Relaxed surfaces of Y4CoCu3 (Pm)

Miller indices refer to the conventional cell with roughly a = 7.1 Å, b = 4.4 Å, c = 5.4 Å, beta = 90.2°. A slab's termination, or an adsorbate's site, needn't be the most stable one. Unless it was free, the lattice is the bulk crystal's, which may come from another functional.

A (101) slab (6 Co, 18 Cu and 24 Y atoms), relaxed in r2SCAN with the first 20 atoms held:
48
Lattice="4.3871 0 0 0 17.8668 0 0 0 27.7933" pbc="T T F"
Y 2.194 0.346 11.493
Y 2.194 9.279 11.493
Y 0 6.29 11.975
Y 0 15.224 11.975
Y 0 2.702 13.064
Y 0 11.635 13.064
Cu 2.194 4.71 13.198
Cu 2.194 13.644 13.198
Cu 0 8.792 13.541
Cu 0 17.725 13.541
Cu 2.194 1.009 14.295
Cu 2.194 9.942 14.295
Co 0 5.151 14.564
Co 0 14.085 14.564
Y 2.194 7.081 14.706
Y 2.194 16.014 14.706
Y 2.194 3.626 15.818
Y 2.194 12.559 15.818
Y 0 0.637 16.3
Y 0 9.57 16.3
Y 0 2.891 7.869
Y 0 11.824 7.869
Y 0 8.372 8.838
Y 0 17.305 8.838
Cu 2.194 1.382 8.855
Cu 2.194 10.315 8.855
Cu 0 5.454 9.303
Cu 0 14.387 9.303
Cu 2.194 6.663 9.862
Cu 2.194 15.597 9.862
Co 0 1.858 10.258
Co 0 10.791 10.258
Y 2.194 3.783 10.404
Y 2.194 12.717 10.404
Y 0 5.949 17.383
Y 0 14.882 17.383
Cu 2.194 8.029 17.469
Cu 2.194 16.963 17.469
Cu 0 3.088 18
Cu 0 12.021 18
Cu 2.194 4.293 18.534
Cu 2.194 13.226 18.534
Co 0 8.346 18.779
Co 0 17.279 18.779
Y 2.194 1.39 19.079
Y 2.194 10.323 19.079
Y 2.194 6.949 19.954
Y 2.194 15.882 19.954

A (101) slab (6 Co, 18 Cu and 24 Y atoms, net moment 0.3 μB), relaxed in r2SCAN with the first 18 atoms held:
48
Lattice="4.3871 0 0 0 17.8668 0 0 0 28.2748" pbc="T T F"
Y 0 0.637 11.975
Y 0 9.57 11.975
Y 0 5.982 13.064
Y 0 14.915 13.064
Cu 2.194 7.99 13.198
Cu 2.194 16.924 13.198
Cu 0 3.138 13.541
Cu 0 12.072 13.541
Cu 2.194 4.289 14.295
Cu 2.194 13.222 14.295
Co 0 8.431 14.564
Co 0 17.365 14.564
Y 2.194 1.428 14.706
Y 2.194 10.361 14.706
Y 2.194 6.906 15.818
Y 2.194 15.839 15.818
Y 0 3.917 16.3
Y 0 12.85 16.3
Y 0 15.147 7.862
Y 0 2.665 8.835
Cu 2.194 13.646 8.844
Y 0 11.739 8.856
Cu 2.194 4.549 9.031
Cu 0 17.673 9.295
Cu 0 8.871 9.369
Cu 2.194 1.021 9.862
Cu 2.194 9.987 9.919
Co 0 4.969 10.295
Y 2.194 7.062 10.278
Co 0 14.122 10.259
Y 2.194 16.026 10.403
Y 2.194 3.564 11.536
Y 2.194 12.602 11.485
Y 0 0.296 17.381
Y 0 9.258 17.404
Cu 2.194 2.343 17.486
Cu 2.194 11.336 17.497
Cu 0 6.385 17.905
Cu 0 15.316 17.988
Cu 2.194 16.527 18.527
Cu 2.194 7.575 18.704
Co 0 2.654 18.794
Co 0 11.699 18.789
Y 2.194 4.697 19.033
Y 2.194 13.664 19.076
Y 2.194 1.238 19.969
Y 2.194 10.338 20.074
Y 0 7.392 20.463

A (10-1) slab (6 Co, 18 Cu and 24 Y atoms), relaxed in r2SCAN with the first 16 atoms held:
48
Lattice="4.3871 0 0 0 17.9391 0 0 0 26.9524" pbc="T T F"
Y 2.194 4.225 11.958
Y 2.194 13.195 11.958
Y 0 7.103 12.307
Y 0 16.073 12.307
Y 0 1.801 13.443
Y 0 10.77 13.443
Cu 2.194 8.738 13.614
Cu 2.194 17.708 13.614
Co 0 4.599 13.856
Co 0 13.569 13.856
Cu 2.194 3.399 14.643
Cu 2.194 12.368 14.643
Cu 0 8.316 14.923
Cu 0 17.286 14.923
Y 2.194 6.212 14.995
Y 2.194 15.182 14.995
Y 2.194 7.624 7.754
Y 2.194 16.594 7.754
Y 0 1.534 8.109
Y 0 10.504 8.109
Y 0 5.15 9.23
Y 0 14.12 9.23
Cu 2.194 3.093 9.31
Cu 2.194 12.063 9.31
Co 0 8.018 9.384
Co 0 16.987 9.384
Cu 2.194 6.702 10.325
Cu 2.194 15.672 10.325
Cu 0 2.67 10.617
Cu 0 11.64 10.617
Y 2.194 0.556 10.654
Y 2.194 9.526 10.654
Y 2.194 0.894 16.243
Y 2.194 9.864 16.243
Y 0 3.788 16.594
Y 0 12.757 16.594
Y 0 7.41 17.865
Y 0 16.379 17.865
Co 0 1.31 18.02
Cu 2.194 5.388 18.021
Co 0 10.279 18.02
Cu 2.194 14.358 18.021
Cu 2.194 0.062 18.822
Cu 2.194 9.031 18.822
Cu 0 4.794 19.117
Cu 0 13.763 19.117
Y 2.194 2.792 19.246
Y 2.194 11.761 19.246

A (102) slab (10 Co, 30 Cu and 40 Y atoms), relaxed in r2SCAN with the first 24 atoms held:
80
Lattice="4.3871 0 0 0 30.4288 0 0 0 26.5623" pbc="T T F"
Cu 2.194 5.659 11.293
Cu 2.194 9.519 11.294
Cu 2.194 20.874 11.293
Cu 2.194 24.734 11.294
Co 0 9.554 12.729
Co 0 24.768 12.729
Cu 0 13.335 12.783
Cu 0 28.549 12.783
Y 0 0.983 13.134
Y 0 4.732 13.11
Y 0 16.197 13.134
Y 0 19.947 13.11
Y 2.194 11.364 13.413
Y 2.194 26.578 13.413
Y 2.194 7.735 13.498
Y 2.194 22.95 13.498
Cu 2.194 2.87 13.833
Cu 2.194 14.224 13.833
Cu 2.194 18.084 13.833
Cu 2.194 29.438 13.833
Co 0 2.904 15.268
Cu 0 6.686 15.323
Co 0 18.119 15.268
Cu 0 21.9 15.323
Cu 0 11.347 7.848
Cu 0 26.561 7.848
Y 0 2.639 8.123
Co 0 7.574 8.073
Y 0 17.853 8.123
Co 0 22.788 8.073
Y 0 14.245 8.19
Y 0 29.459 8.19
Y 2.194 9.361 8.278
Y 2.194 24.575 8.278
Y 2.194 5.813 8.451
Y 2.194 21.027 8.451
Cu 2.194 0.891 8.721
Cu 2.194 12.275 8.712
Cu 2.194 16.105 8.721
Cu 2.194 27.49 8.712
Co 0 0.944 10.174
Cu 0 4.769 10.178
Co 0 16.159 10.174
Cu 0 19.983 10.178
Y 0 7.63 10.633
Y 0 11.358 10.552
Y 0 22.845 10.633
Y 0 26.572 10.552
Y 2.194 2.792 10.835
Y 2.194 18.006 10.835
Y 2.194 14.386 10.966
Y 2.194 29.6 10.966
Y 0 13.342 15.646
Y 0 28.556 15.646
Y 0 9.562 15.694
Y 0 24.776 15.694
Y 2.194 1.069 16.025
Y 2.194 4.721 15.963
Y 2.194 16.283 16.025
Y 2.194 19.935 15.963
Cu 2.194 11.532 16.349
Cu 2.194 26.746 16.349
Cu 2.194 7.615 16.432
Cu 2.194 22.829 16.432
Co 0 11.512 17.703
Co 0 26.726 17.703
Cu 0 0.037 17.936
Cu 0 15.251 17.936
Y 0 6.728 18.104
Y 0 21.943 18.104
Y 0 2.914 18.162
Y 0 18.128 18.162
Y 2.194 9.858 18.531
Y 2.194 13.317 18.508
Y 2.194 25.072 18.531
Y 2.194 28.531 18.508
Cu 2.194 0.977 18.741
Cu 2.194 4.85 18.705
Cu 2.194 16.192 18.741
Cu 2.194 20.064 18.705

A (100) slab (4 Co, 12 Cu and 16 Y atoms), relaxed in r2SCAN with the first 12 atoms held:
32
Lattice="4.3871 0 0 0 10.8561 0 0 0 28.4891" pbc="T T F"
Y 2.194 3.494 12.095
Y 2.194 8.922 12.095
Cu 2.194 0.699 13.26
Cu 2.194 6.127 13.26
Cu 0 4.831 13.721
Cu 0 10.259 13.721
Y 0 2.071 14.768
Y 0 7.5 14.768
Y 2.194 4.725 15.788
Y 2.194 10.153 15.788
Cu 2.194 2.091 16.766
Cu 2.194 7.519 16.766
Y 0 2.09 7.84
Y 0 7.519 7.84
Y 2.194 4.694 8.804
Y 2.194 10.122 8.804
Cu 2.194 2.042 9.61
Cu 2.194 7.47 9.61
Co 0 3.477 10.099
Co 0 8.905 10.099
Y 0 0.77 11.171
Y 0 6.198 11.171
Co 0 3.4 17.249
Co 0 8.828 17.249
Y 0 0.721 18.23
Y 0 6.149 18.23
Y 2.194 3.461 19.251
Y 2.194 8.889 19.251
Cu 2.194 0.639 20.237
Cu 2.194 6.067 20.237
Cu 0 5.088 20.717
Cu 0 10.517 20.717

A (210) slab (8 Co, 24 Cu and 32 Y atoms), relaxed in r2SCAN with the first 32 atoms held:
64
Lattice="10.8561 0 0 0.0298 11.2982 0 0 0 24.6463" pbc="T T F"
Co 2.041 3.268 10.414
Co 7.469 3.268 10.414
Cu 0.656 8.892 10.445
Cu 6.085 8.892 10.445
Y 1.964 0.322 10.564
Y 7.392 0.322 10.564
Y 0.762 5.886 10.668
Y 6.19 5.886 10.668
Y 4.717 2.61 11.225
Y 10.145 2.61 11.225
Y 3.416 8.233 11.258
Y 8.844 8.233 11.258
Cu 3.396 5.27 11.428
Cu 8.824 5.27 11.428
Cu 4.789 10.886 11.469
Cu 10.217 10.886 11.469
Cu 0.627 1.001 13.209
Cu 6.055 1.001 13.209
Co 2.041 6.675 13.178
Co 7.469 6.675 13.178
Y 1.964 3.729 13.328
Y 7.392 3.729 13.328
Y 0.762 9.293 13.432
Y 6.19 9.293 13.432
Y 3.386 0.341 14.022
Y 8.814 0.341 14.022
Y 4.717 6.017 13.989
Y 10.145 6.017 13.989
Cu 4.759 2.995 14.232
Cu 10.187 2.995 14.232
Cu 3.396 8.677 14.192
Cu 8.824 8.677 14.192
Cu 0.702 5.528 7.891
Cu 6.13 5.528 7.891
Y 1.958 8.217 7.87
Y 7.386 8.217 7.87
Y 0.82 2.475 7.983
Y 6.248 2.475 7.983
Co 2.027 11.012 7.998
Co 7.455 11.012 7.998
Y 4.734 10.489 8.493
Y 10.162 10.489 8.493
Y 3.412 4.801 8.578
Y 8.84 4.801 8.578
Cu 3.45 1.83 8.669
Cu 8.878 1.83 8.669
Cu 4.737 7.485 8.712
Cu 10.165 7.485 8.712
Co 2.05 10.046 15.858
Co 7.478 10.046 15.858
Cu 0.703 4.354 15.957
Cu 6.131 4.354 15.957
Y 2.01 7.101 16.017
Y 7.438 7.101 16.017
Y 0.692 1.326 16.099
Y 6.12 1.326 16.099
Y 3.466 3.694 16.722
Y 8.894 3.694 16.722
Y 4.702 9.379 16.748
Y 10.13 9.379 16.748
Cu 3.37 0.687 16.807
Cu 8.798 0.687 16.807
Cu 4.755 6.318 16.779
Cu 10.183 6.318 16.779

A (10-2) slab (10 Co, 30 Cu and 40 Y atoms), relaxed in r2SCAN with the first 24 atoms held:
80
Lattice="4.3871 0 0 0 30.5137 0 0 0 26.587" pbc="T T F"
Cu 2.194 1.421 11.34
Cu 2.194 5.194 11.302
Cu 2.194 16.678 11.34
Cu 2.194 20.451 11.302
Cu 0 1.386 12.715
Co 0 12.776 12.74
Cu 0 16.643 12.715
Co 0 28.032 12.74
Y 0 6.136 13.08
Y 0 9.974 13.134
Y 0 21.393 13.08
Y 0 25.231 13.134
Y 2.194 14.645 13.378
Y 2.194 29.902 13.378
Y 2.194 3.276 13.557
Y 2.194 18.533 13.557
Cu 2.194 11.846 13.834
Cu 2.194 27.103 13.834
Cu 2.194 8.074 13.872
Cu 2.194 23.33 13.872
Cu 0 8.038 15.247
Cu 0 23.295 15.247
Co 0 4.171 15.273
Co 0 19.428 15.273
Cu 0 3.312 7.903
Co 0 14.616 7.937
Cu 0 18.569 7.903
Co 0 29.873 7.937
Y 0 11.923 8.073
Y 0 27.18 8.073
Y 0 8.186 8.162
Y 0 23.443 8.162
Y 2.194 1.361 8.376
Y 2.194 16.617 8.376
Y 2.194 5.229 8.532
Y 2.194 20.486 8.532
Cu 2.194 13.782 8.658
Cu 2.194 29.039 8.658
Cu 2.194 10.042 8.813
Cu 2.194 25.299 8.813
Co 0 6.184 10.083
Co 0 21.441 10.083
Cu 0 10.052 10.183
Cu 0 25.308 10.183
Y 0 3.341 10.624
Y 0 14.715 10.559
Y 0 18.598 10.624
Y 0 29.971 10.559
Y 2.194 7.975 10.845
Y 2.194 23.232 10.845
Y 2.194 11.894 10.999
Y 2.194 27.151 10.999
Y 0 12.773 15.619
Y 0 28.03 15.619
Y 0 1.354 15.701
Y 0 16.611 15.701
Y 2.194 6.019 15.888
Y 2.194 21.276 15.888
Y 2.194 9.928 16.049
Y 2.194 25.185 16.049
Cu 2.194 3.179 16.437
Cu 2.194 14.631 16.407
Cu 2.194 18.436 16.437
Cu 2.194 29.888 16.407
Co 0 10.763 17.684
Co 0 26.02 17.684
Cu 0 14.595 17.812
Cu 0 29.852 17.812
Y 0 4.197 18.014
Y 0 19.454 18.014
Y 0 8.034 18.243
Y 0 23.291 18.243
Y 2.194 12.638 18.449
Y 2.194 27.895 18.449
Y 2.194 1.088 18.514
Y 2.194 16.345 18.514
Cu 2.194 6.101 18.654
Cu 2.194 9.877 18.75
Cu 2.194 21.358 18.654
Cu 2.194 25.134 18.75

A (201) slab (4 Co, 12 Cu and 16 Y atoms, net moment 0.1 μB), relaxed in r2SCAN with the first 11 atoms held:
32
Lattice="4.3871 0 0 0 12.9566 0 0 0 27.0778" pbc="T T F"
Co 0 11.78 11.772
Y 0 3.568 11.933
Cu 0 6.449 12.575
Cu 2.194 7.786 12.901
Y 2.194 10.761 13.464
Cu 2.194 2.487 13.614
Y 0 0.549 14.158
Y 2.194 5.225 14.244
Co 0 3.359 14.754
Y 0 8.104 14.915
Cu 0 10.985 15.557
Cu 2.194 6.155 7.839
Y 0 4.359 8.306
Y 2.194 8.855 8.325
Co 0 7.061 8.956
Y 0 11.952 9.085
Cu 0 1.849 9.697
Cu 2.194 3.149 9.813
Y 2.194 6.137 10.548
Cu 2.194 10.845 10.527
Y 0 8.945 11.157
Y 2.194 0.651 11.287
Cu 2.194 12.335 15.965
Y 2.194 2.366 16.454
Cu 2.194 7.058 16.536
Y 0 5.094 17.126
Y 2.194 9.775 17.237
Co 0 7.781 17.682
Y 0 12.809 17.762
Cu 0 2.677 18.531
Cu 2.194 3.889 18.795
Y 2.194 6.89 19.25
